Relaxed structures: amorphous Sb41As20Te27S12

A learned potential made each cell by melting and quenching, and DFT then relaxed it at 0 K.

A cell of the glass, with its volume free (As20S12Sb40Te27), relaxed in r2SCAN+rVV10:
99
Lattice="14.55 0 0 0 14.55 0 0 0 14.55" pbc="T T T"
Sb 1.43 9.888 0.321
Te 14.121 12.896 0.263
Sb 10.353 6.912 0.406
Sb 11.658 14.431 0.441
S 3.407 8.393 0.452
As 6.929 13.032 0.464
Sb 9.115 11.409 0.955
Te 3.15 12.135 1.059
Te 5.799 4.043 1.325
S 12.095 5.386 1.32
Sb 1.207 0.261 1.619
Sb 8.541 4.487 1.722
Sb 9.443 1.75 1.975
Te 13.299 1.803 2.118
Te 11.66 9.421 2.124
Te 1.382 4.871 2.199
Sb 13.833 6.944 2.155
S 10.481 13.139 2.24
As 4.83 6.092 2.798
As 6.979 7.359 2.823
As 7.024 13.339 2.907
As 7.135 1.195 3.231
Te 1.012 9.787 3.227
Sb 6.822 10.036 3.229
Sb 13.445 11.684 3.242
Sb 4.481 13.322 3.796
Te 3.92 2.208 4.302
S 10.151 6.557 4.45
Te 0.928 13.611 4.463
As 4.589 10.659 4.581
Sb 12.874 0.476 4.692
Te 10.43 2.571 4.854
Sb 11.15 8.879 4.905
Sb 12.752 4.16 5.063
Te 3.106 7.72 5.06
Sb 4.827 4.837 5.247
S 7.308 4.47 5.29
Sb 7.894 6.88 5.282
Sb 1.382 5.471 5.523
Sb 8.534 10.211 5.606
S 12.71 11.231 5.607
Te 9.607 12.943 5.584
As 13.914 7.32 5.665
Sb 7.833 0.656 5.797
As 14.291 2.247 6.117
As 5.435 13.887 6.253
Sb 0.542 11.142 6.619
Sb 3.32 0.989 6.797
As 12.363 5.934 7.03
Sb 5.596 11.24 6.994
As 0.123 8.615 7.644
S 1.665 5.343 8.033
Sb 2.789 7.985 7.981
As 12.413 13.739 7.955
S 4.336 2.67 8.256
S 9.013 5.947 8.265
Sb 7.304 4.155 8.423
Te 10.609 9.768 8.549
Te 3.204 10.9 8.458
Sb 13.532 1.563 8.675
Sb 10.923 2.784 8.672
As 5.294 6.074 8.718
Sb 8.916 12.297 8.672
As 14.256 12.381 8.915
Te 7.469 0.561 9.044
Sb 14.023 6.072 9.194
Te 6.422 8.338 9.494
Sb 13.119 10.079 9.849
As 3.5 13.974 9.901
As 11.038 13.337 9.988
As 11.596 4.764 10.307
Sb 3.063 2.049 10.367
Sb 9.19 5.912 10.739
Te 7.004 11.485 10.748
Sb 9.971 1.092 10.814
S 7.845 3.873 10.844
As 4.164 5.278 10.769
Te 2.541 7.415 11.038
Sb 5.867 14.366 11.242
Te 0.553 4.264 11.275
Sb 8.976 9.633 11.732
Te 1.447 10.51 11.71
Sb 1.739 13.406 11.909
As 5.144 2.318 12.001
Sb 4.962 8.779 11.974
Te 12.716 1.105 12.072
Te 11.63 7.865 12.488
Sb 12.654 3.879 12.605
Te 5.648 6.176 12.756
Sb 12.815 10.482 12.757
Te 10.323 12.071 12.97
As 3.991 13.018 13.277
Te 1.493 1.866 13.605
S 9.346 4.817 13.94
Te 7.616 8.878 14.037
Te 7.824 0.761 14.151
Sb 4.153 1.108 14.162
S 0.063 7.422 14.324
Sb 2.273 6.246 14.37

A cell of the glass, with its volume free (As20S12Sb42Te27), relaxed in r2SCAN+rVV10:
101
Lattice="14.6475 0 0 0 14.6475 0 0 0 14.6475" pbc="T T T"
Sb 10.996 8.24 0.322
Te 13.234 5.444 0.436
As 2.3 7.511 0.374
Sb 8.199 10.997 0.356
Te 1.584 11.694 0.485
Sb 12.065 11.925 0.689
Sb 6.11 2.86 0.773
Sb 9.172 0.235 0.882
As 2.061 3.422 0.881
Te 2.477 0.845 0.983
Te 7.885 5.043 0.99
Sb 13.561 1.198 1.101
As 4.229 6.09 1.091
Sb 3.432 9.761 1.456
Te 5.589 13.822 1.749
S 10.087 10.104 1.806
Te 0.329 7.009 2.113
Sb 11.595 4.12 2.456
Sb 14.24 11.108 2.461
As 6.309 8.953 2.608
Te 11.125 13.822 2.73
As 7.55 12.506 2.845
S 13.425 2.703 3.209
Sb 8.81 7.865 3.258
Te 8.715 1.939 3.504
Sb 0.274 13.722 3.495
S 4.975 3.231 3.565
Sb 3.966 0.448 3.725
Te 11.78 6.777 3.857
Sb 5.287 7.033 4.207
As 6.584 10.762 4.309
Sb 2.657 4.448 4.352
Te 2.68 12.651 4.597
Te 1.887 8.93 4.773
Sb 8.622 14.117 4.821
As 8.818 9.944 5.057
Te 7.798 6.093 5.315
Sb 6.561 2.936 5.438
Sb 1.446 2.026 5.611
Sb 0.775 6.527 5.686
Te 12.585 10.08 5.726
Sb 11.945 1.325 5.862
Te 13.534 13.659 5.921
Te 5.978 0.11 5.982
Sb 4.947 8.843 6.413
Sb 12.678 7.442 6.488
Te 13.856 3.268 6.802
Sb 4.207 4.299 6.775
S 10.331 3.91 7.241
Sb 7.802 8.664 7.188
Sb 1.119 10.702 7.192
Sb 3.879 11.775 7.696
As 3.09 2.098 7.772
Te 7.987 11.668 7.816
S 11.131 0.358 8.057
As 1.564 6.544 8.195
Sb 11.059 11.613 8.236
Sb 4.256 6.767 8.332
Sb 8.574 2.715 8.49
As 11.409 5.198 8.741
As 0.393 8.589 8.8
As 7.431 5.058 9.033
S 10.815 9.313 9.091
Te 14.05 12.112 9.39
As 2.965 13.762 9.37
Sb 13.17 0.483 9.493
Sb 1.477 3.392 9.516
Te 4.814 9.917 9.745
As 5.155 0.241 9.764
As 9.446 6.249 9.857
S 3.637 4.294 10.341
Te 12.187 3.318 10.501
Sb 7.259 11.102 10.508
S 10.328 12.361 10.622
As 9.734 2.462 10.944
Sb 1.731 8.812 11.089
As 3.089 12.144 11.201
S 12.343 7.304 11.283
Sb 11.691 9.732 11.346
As 6.566 13.559 11.337
As 6.793 4.478 11.397
Te 1.307 1.24 11.502
S 0.505 5.268 11.607
Sb 11.298 14.36 11.672
Te 5.93 6.962 11.753
Sb 2.919 6.004 12.004
Sb 0.605 11.481 12.014
Sb 4.294 1.395 12.084
Sb 9.342 4.824 12.128
Sb 14.353 7.39 12.687
Te 9.234 8.983 12.807
Te 7.236 1.626 13.138
Sb 4.491 13.364 13.103
Te 13.53 13.647 13.402
Te 4.716 9.821 13.616
Sb 0.057 3.107 13.721
S 9.253 12.864 13.882
As 4.011 4.198 14.146
S 12.926 9.499 14.248
Te 11.135 2.103 14.484
Sb 6.313 7.384 14.574

A cell of the glass, with its volume free (As20S12Sb40Te27), relaxed in r2SCAN+rVV10:
99
Lattice="14.5113 0 0 0 14.5113 0 0 0 14.5113" pbc="T T T"
Sb 2.107 5.414 0.111
Sb 9.591 4.303 0.192
Sb 12.141 7.754 0.249
S 0.012 8.312 0.74
Sb 7.517 14.215 0.658
Sb 1.007 0.459 1.104
Sb 11.451 1.851 1.115
Te 2.985 10.137 1.189
As 10.172 14.044 1.231
S 4.194 5.732 1.463
Te 7.351 11.455 1.496
Sb 0.173 10.76 1.614
Sb 11.697 5.439 1.964
Sb 5.422 3.047 2.187
Te 1.018 2.915 2.541
Te 11.722 9.864 2.507
As 7.809 4.383 2.628
Sb 8.881 8.472 2.835
S 14.124 13.713 2.758
Sb 0.464 6.783 2.902
Te 3.675 14.243 2.854
As 9.069 2.335 3.315
Te 6.769 0.751 3.363
Sb 12.888 2.892 3.489
Te 6.292 7.378 3.606
Sb 2.639 8.724 3.603
Sb 11.237 12.934 3.832
As 0.661 10.411 4.252
Sb 10.488 6.454 4.364
Te 5.107 11.207 4.424
Sb 8.462 12.314 4.449
Sb 13.193 8.497 4.519
As 2.785 1.032 4.96
As 8.94 9.816 5.131
Sb 0.698 13.621 5.075
Sb 7.671 5.153 5.217
Te 5.142 3.507 5.507
Sb 3.72 5.952 5.533
Te 1.021 5.172 5.578
As 9.186 2.78 5.733
Te 13.622 1.399 5.945
As 11.158 4.17 5.945
Sb 6.411 9.134 5.883
Te 12.631 11.902 6.153
Sb 11.163 14.386 6.378
As 3.777 11.802 6.605
As 4.184 14.269 6.634
Sb 6.73 0.718 7.119
Te 8.339 12.784 7.314
Te 1.747 9.418 7.365
Te 12.189 7.697 7.848
S 4.192 6.595 7.911
S 8.615 7.955 7.896
Sb 10.158 9.907 7.98
S 2.21 2.229 8.186
Sb 0.435 7.029 8.157
As 10.527 4.616 8.297
Te 1.05 12.972 8.283
Te 5.411 10.965 8.506
Sb 6.028 5.246 8.906
Sb 3.302 0.217 9.166
Sb 10.04 2.083 9.233
As 12.79 4.432 9.322
Sb 13.809 0.419 9.389
S 6.132 0.987 9.374
Sb 1.929 4.102 9.733
Sb 3.4 9.234 9.722
Te 11.643 13.194 9.991
Sb 8.97 7.304 10.313
Sb 13.439 10.739 10.283
As 9.424 9.928 10.626
As 6.328 7.299 10.674
Sb 12.326 6.594 10.905
Te 0.39 7.98 10.89
As 12.034 2.715 10.985
Te 4.411 4.145 10.96
Te 8.273 3.091 11.174
S 2.663 11.078 11.247
Te 0.995 0.165 11.624
Sb 4.796 12.244 11.604
As 11.527 9.683 11.855
As 10.468 4.34 12.11
Te 8.214 13.326 12.108
Sb 0.687 2.885 12.189
S 5.82 10.157 12.541
As 6.48 5.923 12.737
Sb 4.723 1.492 12.827
S 2.974 7.076 13.007
Te 14.166 11.466 12.975
Sb 10.936 13.894 12.981
Te 13.407 5.415 13.348
Sb 8.097 10.724 13.274
As 11.651 11.374 13.691
Te 8.704 6.97 13.767
As 2.615 2.716 14.007
Te 4.123 13.438 14.08
S 13.332 1.003 14.282
S 6.385 2.498 14.373
Sb 4.967 7.514 14.372

A cell of the glass, with its volume free (As20S12Sb42Te27), relaxed in r2SCAN+rVV10:
101
Lattice="14.707 0 0 0 14.707 0 0 0 14.707" pbc="T T T"
Sb 5.552 8.925 0.038
S 12.029 5.623 0.342
Sb 1.95 9.391 0.34
As 11.16 8.811 0.545
Te 14.236 10.869 0.485
As 6.657 2.28 0.579
As 8.693 3.606 1.004
Sb 12.911 3.399 1.053
Te 2.39 3.512 1.084
S 1.057 7.194 1.091
Sb 9.306 10.609 1.322
Te 14.364 0.412 1.466
Te 6.067 13.79 1.805
As 10.534 2.276 2
Sb 8.152 6.182 2.097
Sb 12.25 7.059 2.331
Sb 12.621 13.305 2.724
S 4.61 6.19 2.783
Te 7.178 9.159 2.938
Sb 5.961 1.585 3.109
Sb 2.388 5.197 3.346
Sb 9.886 14.52 3.323
S 13.296 4.045 3.412
Te 1.748 14.001 3.407
As 10.149 6.288 3.81
Sb 5.415 11.873 3.772
Te 2.148 9.827 4.021
Sb 6.368 4.958 4.09
Sb 14.032 10.181 4.135
S 8.12 1.74 4.163
Sb 10.953 3.718 4.318
Te 10.743 11.041 4.376
As 14.167 14.085 4.836
Te 3.328 3.129 5.052
Sb 4.582 8.06 5.204
S 7.31 12.366 5.263
Sb 8.309 10.1 5.509
Te 3.635 13.432 5.6
Te 13.769 7.786 5.667
Te 10.997 0.509 5.809
S 6.54 6.651 5.882
As 14.278 11.968 6.131
Te 0.091 2.434 6.441
As 2.534 6.773 6.581
Sb 11.064 7.838 6.587
Sb 2.664 10.909 6.791
Sb 11.725 12.362 6.888
Te 8.053 3.852 7
As 5.237 9.887 7.114
Te 12.131 5.227 7.283
Sb 8.176 1.067 7.47
Sb 3.72 4.544 7.451
Sb 1.286 0.003 8.081
Sb 12.715 2.124 8.405
As 1.27 3.841 8.363
Sb 5.424 13.146 8.547
As 5.222 7.946 8.638
Te 5.447 1.242 8.717
As 2.779 7.985 8.738
Sb 14.564 9.606 8.711
Te 11.716 9.813 8.651
Sb 9.994 4.566 9.029
Te 8.813 7.124 9.304
Te 13.458 13.945 9.258
Te 2.805 12.605 9.596
Sb 9.823 1.331 9.882
As 1.863 1.93 9.883
Sb 14.296 6.933 10.024
As 7.352 10.563 10.147
Te 10.066 13.14 10.125
As 2.19 6.062 10.163
Sb 6.258 3.648 10.69
Sb 14.227 2.928 10.779
S 6.344 12.493 10.819
Sb 14.654 11.483 10.884
Te 5.605 8.84 11.099
Te 11.916 5.284 11.507
Sb 10.683 7.779 11.452
Sb 7.841 1.607 11.952
As 9.019 10.458 11.963
Te 3.997 3.203 12.358
As 1.832 9.132 12.389
As 14.391 7.956 12.481
Te 12.521 1.352 12.552
Sb 3.174 6.79 12.561
S 4.891 14.32 12.647
Te 7.38 5.491 12.683
Sb 8.879 13.032 12.667
Sb 12.744 10.298 12.819
Sb 4.066 12.006 12.757
S 1.478 1.176 13.062
Sb 9.543 3.692 13.12
Sb 14.502 14.139 13.456
Sb 0.739 5.765 13.816
As 9.609 7.328 14.01
As 8.113 9.269 13.955
Te 11.199 12.725 14.266
Sb 3.39 0.349 14.443
S 2.379 12.805 14.528
S 5.701 11.343 14.564
Sb 5.058 4.425 14.702

A cell of the glass, with its volume free (As20S12Sb40Te27), relaxed in r2SCAN+rVV10:
99
Lattice="14.6243 0 0 0 14.6243 0 0 0 14.6243" pbc="T T T"
Sb 5.261 0.122 0.048
Te 12.695 14.01 0.087
Te 2.385 7.219 0.496
Sb 10.796 2.064 0.614
Te 5.394 3.143 0.751
Te 8.67 0.148 0.907
Te 6.53 7.089 1.015
Te 10.402 9.739 0.954
Te 9.458 4.488 1.591
S 1.84 14.112 1.584
S 1.592 3.178 2.041
Te 2.265 9.859 1.963
Sb 10.861 12.973 2.16
Sb 4.555 5.723 2.526
Sb 14.175 14.575 2.463
Sb 7.409 2.836 2.675
Sb 3.037 1.291 2.838
Sb 14.251 5.306 2.928
Sb 12.28 7.447 2.945
Sb 4.424 11.832 3.092
Sb 6.542 9.853 3.517
Te 13.447 11.996 3.507
As 8.604 11.491 3.896
Te 10.868 0.512 4.011
S 6.64 4.919 4.022
S 12.985 3.494 4.085
S 3.981 7.601 4.141
Te 5.913 14.309 4.101
As 14.265 8.613 4.343
Sb 10.553 5.748 4.564
As 8.68 7.682 4.569
S 3.441 3.975 4.846
As 10.023 9.755 5.04
Te 1.594 0.238 5.088
As 0.35 6.425 5.271
As 3.457 10.936 5.49
Sb 8.101 13.447 5.686
Sb 2.981 6.198 5.884
Sb 12.655 13.923 5.918
As 5.702 10.121 6.107
Sb 5.71 4.116 6.333
Te 8.416 2.927 6.372
Sb 13.609 3.975 6.423
Sb 12.949 9.419 6.543
Sb 4.202 13.331 6.595
Sb 1.96 2.245 7.034
Te 0.221 11.409 7.112
Sb 8.293 7.173 7.175
S 10.932 12.563 7.186
Te 11.512 5.744 7.357
Te 12.17 1.782 7.574
Te 5.636 7.938 7.586
Te 9.289 9.783 7.592
Sb 6.624 12.031 7.732
Te 4.664 1.78 7.798
Sb 14.144 7.365 8.164
Te 2.235 8.621 8.5
Sb 0.473 0.316 8.718
Sb 9.304 2.921 9.049
Te 7.953 0.342 9.236
Te 2.683 13.154 9.168
Sb 10.874 13.585 9.459
As 1.212 4.319 9.571
As 3.59 5.032 9.55
Sb 0.746 10.875 9.924
Te 7.296 4.536 10.177
S 13.634 8.73 10.242
S 9.592 11.784 10.459
As 2.946 7.193 10.617
S 5.893 10.168 10.602
Te 1.009 2.065 10.882
Sb 11.196 9.066 10.962
Te 13.409 12.848 11.052
Sb 4.409 1.546 11.379
As 10.837 5.475 11.45
As 7.164 13.861 11.514
Sb 0.687 5.998 11.63
Sb 4.491 11.885 11.682
Sb 6.078 8.053 11.881
Sb 4.551 4.378 11.985
As 12.273 3.562 12.139
As 2.68 10.062 12.384
As 10.188 2.304 12.61
As 8.444 9.111 12.617
Sb 8.634 4.552 12.743
Sb 9.422 13.085 12.742
As 6.741 1.272 12.775
As 11.636 7.251 12.906
Sb 12.082 11.036 12.924
S 3.2 0.631 13.349
As 2.299 4.848 13.419
Te 14.106 9.345 13.91
S 5.419 12.206 13.952
As 9.57 7.596 14.232
Sb 4.585 8.94 14.22
Sb 0.876 2.694 14.346
Sb 1.4 11.353 14.297
Sb 8.069 11.061 14.444
Te 13.175 4.416 14.534

A cell of the glass, with its volume free (As20S12Sb42Te27), relaxed in r2SCAN+rVV10:
101
Lattice="14.6148 0 0 0 14.6148 0 0 0 14.6148" pbc="T T T"
Sb 6.592 10.561 0.029
Sb 7.466 6.541 0.105
Te 5.868 1.853 0.155
Sb 2.981 2.107 0.282
Te 0.561 5.741 0.405
Sb 12.277 1.046 1.026
As 1.151 9.65 1.036
Sb 11.094 8.054 1.439
Sb 12.71 3.788 1.78
Sb 5.92 14.132 1.834
Sb 8.693 2.545 2.006
S 9.043 6.583 1.997
As 2.543 11.533 1.964
Te 4.511 8.063 2.054
Sb 0.643 13.437 2.066
Te 13.498 10.197 2.228
S 3.869 4.372 2.416
Te 10.017 10.616 2.459
Sb 8.754 14.288 2.453
As 2.192 0.953 2.638
Sb 2.076 6.089 2.732
Sb 7.633 9.256 2.961
Sb 5.808 5.643 3.254
As 10.859 2.94 3.535
Sb 14.602 2.186 3.598
Sb 5.202 1.428 3.924
S 7.2 3.018 3.935
Te 12.133 6.76 3.871
Te 6.169 11.354 4.221
As 2.238 10.889 4.334
Sb 0.485 8.844 4.428
Te 12.299 13.515 4.471
Sb 4.262 9.193 4.696
Te 0.858 4.48 4.817
Sb 9.948 5.099 4.805
Sb 9.672 13.248 5.436
S 4.76 5.812 5.475
Te 8.459 8.14 5.508
Sb 11.253 9.234 5.572
Sb 11.942 1.828 5.998
Te 6.09 14.311 5.952
S 13.789 10.096 6.125
S 9.608 0.937 6.336
S 3.778 2.52 6.574
Te 1.349 13.953 6.593
Te 1.954 7.596 6.775
As 11.002 4.209 7.146
Sb 13.243 12.681 7.16
As 12.981 5.745 7.276
Sb 7.438 10.366 7.317
Sb 6.187 6.666 7.363
Sb 3.031 11.847 7.52
Te 7.412 3.505 7.679
As 5.014 9.116 7.698
Te 10.532 11.436 7.663
S 0.186 2.718 7.806
As 11.898 7.93 7.855
Sb 2.355 3.976 8.034
Sb 5.401 1.468 8.085
Sb 0.963 9.745 8.33
Te 12.258 0.442 8.566
S 6.74 12.583 8.805
As 9.901 6.914 8.875
Sb 0.497 0.693 9.179
As 4.474 5.917 9.254
Sb 8.802 13.599 9.643
Te 8.352 8.887 9.661
Sb 13.104 4.654 9.751
Sb 9.11 3.04 9.885
Te 3.237 12.974 10.127
Te 3.029 2.331 10.33
Sb 4.943 8.29 10.335
Te 14.325 12.148 10.28
S 0.763 5.536 10.356
As 13.614 8.46 10.358
S 2.493 9.201 10.406
As 12.321 10.512 10.785
Sb 5.68 4.296 10.977
Sb 5.426 11.43 10.987
Te 7.408 1.07 11.107
Sb 11.57 6.767 11.1
As 8.28 5.245 11.216
S 9.018 12.112 11.62
Te 13.561 1.722 11.853
Sb 11.675 14.112 11.893
Sb 1.021 8.199 12.217
Sb 1.675 4.112 12.256
Te 4.038 5.569 12.955
Sb 7.057 12.895 12.957
Te 8.392 8.766 13.307
Te 4.119 10.241 13.39
As 0.564 10.55 13.402
As 8.768 4.516 13.527
Sb 12.484 10.287 13.469
Te 3.053 14.291 13.485
Sb 10.13 1.238 13.625
Te 11.307 5.195 13.848
As 0.543 13.66 13.983
As 14.525 1.41 14.253
As 12.039 12.848 14.266
As 9.501 13.44 14.602
